Relaxed structures: Cr(110) on Ta2O5(100) (B-type pentoxide structure)

The metal film is strained to fit the substrate, and the learned potential PET-MAD placed it. DFT then relaxed the substrate's upper half and the film's two nearest planes, with the rest of the film rigid.

The substrate's slab alone (80 O and 32 Ta atoms), relaxed in r2SCAN+rVV10:
112
Lattice="-9.6915 0 0 -4.8457 -11.0245 0 0 0 30.0054" pbc="T T F"
O -9.545 -10.595 5.5
O -4.699 -10.595 5.5
O -9.835 -7.839 5.5
O -4.989 -7.839 5.5
O -9.545 -5.083 5.5
O -4.699 -5.083 5.5
O -9.835 -2.327 5.5
O -4.989 -2.327 5.5
O -11.979 -10.855 6.339
O -7.133 -10.855 6.339
Ta -10.769 -9.348 6.302
Ta -5.923 -9.348 6.302
O -12.247 -8.098 6.341
O -7.401 -8.098 6.341
Ta -8.612 -6.591 6.303
Ta -3.766 -6.591 6.303
O -11.979 -5.342 6.339
O -7.133 -5.342 6.339
Ta -10.769 -3.836 6.302
Ta -5.923 -3.836 6.302
O -7.401 -2.585 6.341
O -2.555 -2.585 6.341
Ta -8.612 -1.079 6.303
Ta -3.766 -1.079 6.303
O -10.179 -9.252 8.095
O -5.333 -9.252 8.095
O -9.205 -6.495 8.094
O -4.359 -6.495 8.094
O -10.179 -3.739 8.095
O -5.333 -3.739 8.095
O -9.205 -0.983 8.094
O -4.359 -0.983 8.094
O -12.393 -10.136 9.439
O -7.547 -10.136 9.439
O -11.836 -7.38 9.439
O -6.991 -7.38 9.439
O -7.547 -4.624 9.439
O -2.701 -4.624 9.439
O -6.991 -1.867 9.439
O -2.145 -1.867 9.439
Ta -10.888 -8.908 9.828
Ta -6.042 -8.908 9.828
Ta -8.495 -6.152 9.827
Ta -3.649 -6.152 9.827
Ta -10.888 -3.396 9.828
Ta -6.042 -3.396 9.828
Ta -8.495 -0.639 9.827
Ta -3.649 -0.639 9.827
O -10.042 -10.705 10.637
O -5.196 -10.705 10.637
O -9.341 -7.949 10.637
O -4.495 -7.949 10.637
O -10.042 -5.192 10.637
O -5.196 -5.192 10.637
O -9.341 -2.437 10.637
O -4.495 -2.437 10.637
O -11.764 -9.014 11.747
O -6.918 -9.014 11.747
O -7.619 -6.258 11.747
O -2.773 -6.258 11.747
O -6.918 -3.501 11.747
O -2.073 -3.501 11.747
O -7.619 -0.745 11.747
O -2.773 -0.745 11.747
Ta -10.918 -10.809 12.556
Ta -6.072 -10.809 12.556
Ta -8.465 -8.053 12.556
Ta -3.619 -8.053 12.556
Ta -10.918 -5.297 12.556
Ta -6.072 -5.297 12.556
Ta -8.465 -2.541 12.556
Ta -3.619 -2.541 12.556
O -9.414 -9.582 12.945
O -4.568 -9.582 12.945
O -9.969 -6.825 12.945
O -5.123 -6.825 12.945
O -9.414 -4.069 12.945
O -4.568 -4.069 12.945
O -9.969 -1.313 12.945
O -5.123 -1.313 12.945
O -11.628 -10.469 14.289
O -6.782 -10.469 14.289
O -12.601 -7.713 14.289
O -7.755 -7.713 14.289
O -11.628 -4.957 14.289
O -6.782 -4.957 14.289
O -7.755 -2.201 14.289
O -2.909 -2.201 14.289
O -9.824 -8.869 16.042
O -4.978 -8.869 16.042
O -9.556 -6.112 16.042
O -4.71 -6.112 16.042
O -9.824 -3.357 16.042
O -4.978 -3.357 16.042
O -9.556 -0.6 16.042
O -4.71 -0.6 16.042
Ta -11.035 -10.375 16.079
Ta -6.189 -10.375 16.079
Ta -8.346 -7.618 16.079
Ta -3.5 -7.618 16.079
Ta -11.035 -4.862 16.079
Ta -6.19 -4.862 16.079
Ta -8.346 -2.106 16.079
Ta -3.5 -2.106 16.079
O -12.258 -9.128 16.882
O -7.412 -9.128 16.882
O -11.968 -6.372 16.882
O -7.122 -6.372 16.882
O -7.412 -3.615 16.882
O -2.566 -3.615 16.882
O -7.122 -0.86 16.882
O -2.276 -0.86 16.882

The strained film alone (72 Cr atoms), relaxed in r2SCAN+rVV10:
72
Lattice="-9.6915 0 0 -4.8457 -11.0245 0 0 0 30.0054" pbc="T T F"
Cr -10.612 -9.83 18.835
Cr -5.766 -9.83 18.835
Cr -13.304 -8.605 18.835
Cr -8.458 -8.605 18.835
Cr -11.15 -7.38 18.835
Cr -6.305 -7.38 18.835
Cr -8.997 -6.155 18.835
Cr -4.151 -6.155 18.835
Cr -11.689 -4.93 18.835
Cr -6.843 -4.93 18.835
Cr -9.535 -3.705 18.835
Cr -4.69 -3.705 18.835
Cr -7.382 -2.48 18.835
Cr -2.536 -2.48 18.835
Cr -10.074 -1.255 18.835
Cr -5.228 -1.255 18.835
Cr -7.92 -0.03 18.835
Cr -3.074 -0.03 18.835
Cr -14.112 -10.442 20.938
Cr -9.266 -10.442 20.938
Cr -11.958 -9.217 20.938
Cr -7.112 -9.217 20.938
Cr -9.805 -7.992 20.938
Cr -4.959 -7.992 20.938
Cr -12.497 -6.767 20.938
Cr -7.651 -6.767 20.938
Cr -10.343 -5.543 20.938
Cr -5.497 -5.543 20.938
Cr -8.189 -4.318 20.938
Cr -3.344 -4.318 20.938
Cr -10.881 -3.093 20.938
Cr -6.036 -3.093 20.938
Cr -8.728 -1.868 20.938
Cr -3.882 -1.868 20.938
Cr -6.574 -0.643 20.938
Cr -1.728 -0.643 20.938
Cr -10.612 -9.83 23.047
Cr -5.766 -9.83 23.047
Cr -13.304 -8.605 23.047
Cr -8.459 -8.605 23.047
Cr -11.151 -7.38 23.047
Cr -6.305 -7.38 23.047
Cr -8.997 -6.155 23.047
Cr -4.151 -6.155 23.047
Cr -11.689 -4.93 23.047
Cr -6.843 -4.93 23.047
Cr -9.535 -3.705 23.047
Cr -4.69 -3.705 23.047
Cr -7.382 -2.48 23.047
Cr -2.536 -2.48 23.047
Cr -10.074 -1.255 23.047
Cr -5.228 -1.255 23.047
Cr -7.92 -0.03 23.047
Cr -3.074 -0.03 23.047
Cr -14.112 -10.442 25.13
Cr -9.266 -10.442 25.13
Cr -11.958 -9.217 25.13
Cr -7.112 -9.217 25.13
Cr -9.805 -7.992 25.13
Cr -4.959 -7.992 25.13
Cr -12.497 -6.767 25.13
Cr -7.651 -6.767 25.13
Cr -10.343 -5.542 25.13
Cr -5.497 -5.542 25.13
Cr -8.189 -4.317 25.13
Cr -3.344 -4.317 25.13
Cr -10.881 -3.093 25.13
Cr -6.036 -3.092 25.13
Cr -8.728 -1.868 25.13
Cr -3.882 -1.868 25.13
Cr -6.574 -0.643 25.13
Cr -1.728 -0.643 25.13
